Relaxed structures: AlP0.75Sb0.25/In0.3125Ga0.6875P on In0.3125Ga0.6875P(001)

Each layer is strained to the substrate's lattice, and an alloy is one quasirandom cell.

Bulk AlP0.75Sb0.25, strained in its (001) plane (16 Al, 12 P and 4 Sb atoms), relaxed in r2SCAN+rVV10:
32
Lattice="7.8857 0 0 0 7.8857 0 0 0 11.3624" pbc="T T T"
Al 0.152 3.926 0.596
Al 3.778 3.945 0.627
Al 0.034 0.023 0.716
Al 3.91 0.002 0.743
P 1.952 0.023 2.093
P 5.939 0.039 2.086
P 1.946 3.914 2.096
Sb 5.927 3.924 2.093
Al 1.86 5.916 3.361
Al 1.96 1.96 3.482
Al 6.078 6.066 3.54
Al 5.918 1.842 3.655
P 0.067 1.949 4.928
P 3.87 1.944 4.92
P 0.098 5.936 4.93
Sb 3.901 5.926 4.937
Al 0.166 0.004 6.3
Al 0.14 3.937 6.275
Al 3.773 0.14 6.428
Al 3.794 3.789 6.4
Sb 5.942 0.018 7.839
P 1.935 3.919 7.85
Sb 5.94 3.922 7.841
P 1.934 0.02 7.858
Al 1.945 1.951 9.23
Al 1.967 5.933 9.204
Al 5.927 1.97 9.517
Al 5.906 5.913 9.485
P 0.078 1.945 10.692
P 3.859 1.946 10.695
P 0.074 5.943 10.69
P 3.858 5.942 10.694

A superlattice of the two layers (24 Al, 15 Ga, 9 In, 42 P and 6 Sb atoms), relaxed in r2SCAN:
96
Lattice="7.8857 0 0 0 7.8857 0 0 0 33.7828" pbc="T T T"
Al 0.145 3.927 0.641
Al 0.023 0.023 0.729
Al 3.791 3.96 0.715
Al 3.93 7.874 0.825
P 1.938 0.013 2.121
P 5.958 0.045 2.138
P 1.935 3.928 2.143
Sb 5.941 3.92 2.157
Al 1.853 5.922 3.406
Al 1.955 1.958 3.505
Al 6.093 6.071 3.581
Al 5.924 1.84 3.706
P 3.865 1.943 4.944
P 0.073 1.951 4.962
P 0.1 5.94 4.973
Sb 3.907 5.929 4.96
Al 0.164 0.009 6.327
Al 0.139 3.938 6.302
Al 3.772 0.141 6.447
Al 3.794 3.791 6.42
P 1.933 0.024 7.869
Sb 5.938 0.022 7.857
P 1.935 3.925 7.863
Sb 5.939 3.927 7.863
Al 1.942 1.954 9.229
Al 1.962 5.94 9.207
Al 5.93 1.972 9.529
Al 5.909 5.921 9.501
P 0.085 1.943 10.697
P 3.852 1.951 10.679
P 3.849 5.948 10.685
P 0.081 5.954 10.702
Al 0.16 3.929 11.95
Al 3.763 3.946 11.964
Al 0.042 0.032 12.098
Al 3.894 0.012 12.083
P 5.908 0.056 13.413
Sb 5.915 3.931 13.401
P 1.973 0.041 13.478
P 1.95 3.91 13.452
Al 1.864 5.91 14.709
Al 6.034 6.072 14.834
Al 1.985 1.983 14.879
Al 5.883 1.863 14.97
P 0.017 1.941 16.197
P 0.049 5.945 16.171
P 3.911 2.037 16.316
Sb 3.904 5.853 16.283
In 0.018 3.949 17.721
In 0.071 7.875 17.781
In 3.88 0.106 17.923
Ga 3.919 3.838 17.869
P 5.853 3.991 19.197
P 2.025 3.903 19.306
P 5.955 7.804 19.29
P 1.932 0.021 19.47
Ga 5.901 5.882 20.615
Ga 1.956 1.997 20.75
In 5.942 1.978 20.703
Ga 1.984 5.873 20.681
P 3.97 5.898 21.993
P 7.859 5.882 21.985
P 3.866 1.969 22.122
P 0.088 1.978 22.168
Ga 3.952 3.971 23.377
Ga 7.88 3.981 23.401
Ga 3.948 7.842 23.372
Ga 7.883 7.828 23.396
P 5.908 3.943 24.726
P 1.981 4.045 24.665
P 1.991 7.768 24.688
P 5.894 7.876 24.749
In 1.993 1.979 26.093
Ga 5.894 1.99 26.089
Ga 1.995 5.89 26.084
Ga 5.898 5.889 26.081
P 3.938 5.816 27.439
P 0.011 5.902 27.351
P 7.783 1.971 27.469
P 4.046 2.074 27.559
In 3.966 7.846 28.924
In 7.875 7.839 28.941
In 0.01 3.979 28.965
Ga 3.952 3.989 28.951
P 2.082 3.951 30.428
P 5.819 4.071 30.383
P 5.912 7.767 30.479
P 1.988 7.881 30.456
Ga 2.017 1.955 31.762
In 5.881 2.002 31.808
Ga 1.999 5.934 31.784
Ga 5.894 5.895 31.864
P 0.125 1.964 33.15
P 0.032 5.923 33.146
P 3.916 5.94 33.202
P 3.829 1.95 33.265
